Relaxed structures: P63/mmc Re(0001) on R-3m GeSb2Te4(0001)

7 cells of Re(0001) on 3 of GeSb2Te4(0001), with [5-4-10] along [10-10]; the film is strained by +1.4% and +1.4% in the plane and −0.8% along its normal. The learned potential PET-MAD placed the film on the substrate, for up to three pairs of terminations. DFT then relaxed up to 6 Å on each side of the interface, with the rest of the substrate held and the rest of the film rigid, and the same atoms of each slab alone.

The interface (Ge6Re42Sb12Te24), relaxed in r2SCAN+rVV10:
84
Lattice="0 7.3783 0 -6.3898 -3.6891 0 0 0 51.2" pbc="T T F"
Te -6.388 -1.229 6.685
Te -2.128 -1.229 6.685
Te -4.258 2.46 6.685
Sb -6.384 1.232 8.385
Sb -2.124 1.232 8.385
Sb -4.254 4.921 8.385
Te -6.388 -3.687 10.395
Te -4.258 0.002 10.395
Te -2.129 3.691 10.395
Ge -2.13 -1.23 12.051
Ge -4.26 2.459 12.051
Ge 0 2.459 12.051
Te -4.26 -2.459 13.74
Te -2.13 1.23 13.74
Te 0 4.919 13.74
Sb -4.26 0 15.749
Sb 0 0 15.749
Sb -2.13 3.689 15.749
Te -2.13 -1.23 17.449
Te -4.26 2.459 17.449
Te 0 2.459 17.449
Te -4.26 -2.459 20.404
Te -2.13 1.23 20.404
Te 0 4.919 20.404
Sb -4.26 0 22.104
Sb 0 0 22.104
Sb -2.13 3.689 22.104
Te -2.13 -1.23 24.113
Te -4.26 2.459 24.113
Te 0 2.459 24.113
Ge -4.26 -2.459 25.801
Ge -2.13 1.23 25.801
Ge 0 4.919 25.801
Te -4.305 -0.021 27.472
Te -6.354 3.658 27.477
Te -2.123 3.737 27.477
Sb -2.132 -1.213 29.435
Sb -4.246 2.46 29.45
Sb -0.003 2.455 29.451
Te 0 4.924 31.062
Te -2.129 1.231 31.421
Te -4.26 4.912 31.418
Re -4.561 -0.868 33.73
Re -1.807 -0.345 33.732
Re -6.388 1.239 33.718
Re -3.661 1.753 33.729
Re -0.918 2.307 33.729
Re -5.479 3.874 33.728
Re -2.733 4.4 33.73
Re -5.77 -1.92 35.799
Re -3.042 -1.406 35.802
Re -4.865 0.717 35.812
Re -2.127 1.239 35.79
Re -3.961 3.352 35.8
Re -1.21 3.87 35.814
Re -0.307 6.505 35.814
Re -4.569 -0.868 38.113
Re -1.833 -0.338 38.109
Re -3.655 1.767 38.111
Re -0.92 2.291 38.111
Re -5.483 3.876 38.113
Re -2.745 4.401 38.113
Re -0.007 4.929 38.117
Re -5.787 -1.92 40.242
Re -3.048 -1.393 40.242
Re -4.874 0.715 40.242
Re -2.135 1.242 40.242
Re -3.961 3.351 40.242
Re -1.223 3.878 40.242
Re -0.31 6.513 40.242
Re -4.57 -0.866 42.494
Re -1.832 -0.339 42.494
Re -3.657 1.769 42.494
Re -0.919 2.296 42.494
Re -5.483 3.877 42.494
Re -2.745 4.404 42.494
Re -0.006 4.932 42.494
Re -5.789 -1.92 44.577
Re -3.05 -1.393 44.577
Re -4.876 0.715 44.577
Re -2.138 1.242 44.577
Re -3.963 3.35 44.577
Re -1.225 3.877 44.577
Re -0.312 6.512 44.577

The strained slab of P63/mmc Re(0001) alone (Re42), relaxed in r2SCAN+rVV10:
42
Lattice="0 7.3783 0 -6.3898 -3.6891 0 0 0 24" pbc="T T F"
Re -4.558 -0.877 6.588
Re -1.82 -0.35 6.588
Re -6.384 1.231 6.588
Re -3.646 1.758 6.588
Re -0.907 2.285 6.588
Re -5.471 3.866 6.588
Re -2.733 4.393 6.588
Re -5.777 -1.929 8.653
Re -3.038 -1.402 8.653
Re -4.864 0.706 8.653
Re -2.126 1.233 8.653
Re -3.951 3.341 8.653
Re -1.213 3.868 8.653
Re -0.3 6.503 8.653
Re -4.561 -0.877 10.95
Re -1.823 -0.35 10.95
Re -6.387 1.231 10.95
Re -3.649 1.758 10.95
Re -0.91 2.285 10.95
Re -5.474 3.866 10.95
Re -2.736 4.393 10.95
Re -5.78 -1.925 13.09
Re -3.041 -1.398 13.09
Re -4.867 0.71 13.09
Re -2.128 1.237 13.09
Re -3.954 3.345 13.09
Re -1.216 3.872 13.09
Re -0.303 6.507 13.09
Re -4.563 -0.871 15.341
Re -1.825 -0.344 15.341
Re -6.389 1.237 15.341
Re -3.651 1.764 15.341
Re -0.912 2.291 15.341
Re -5.476 3.872 15.341
Re -2.738 4.399 15.341
Re -5.782 -1.926 17.425
Re -3.043 -1.399 17.425
Re -4.869 0.709 17.425
Re -2.13 1.237 17.425
Re -3.956 3.345 17.425
Re -1.218 3.872 17.425
Re -0.305 6.507 17.425
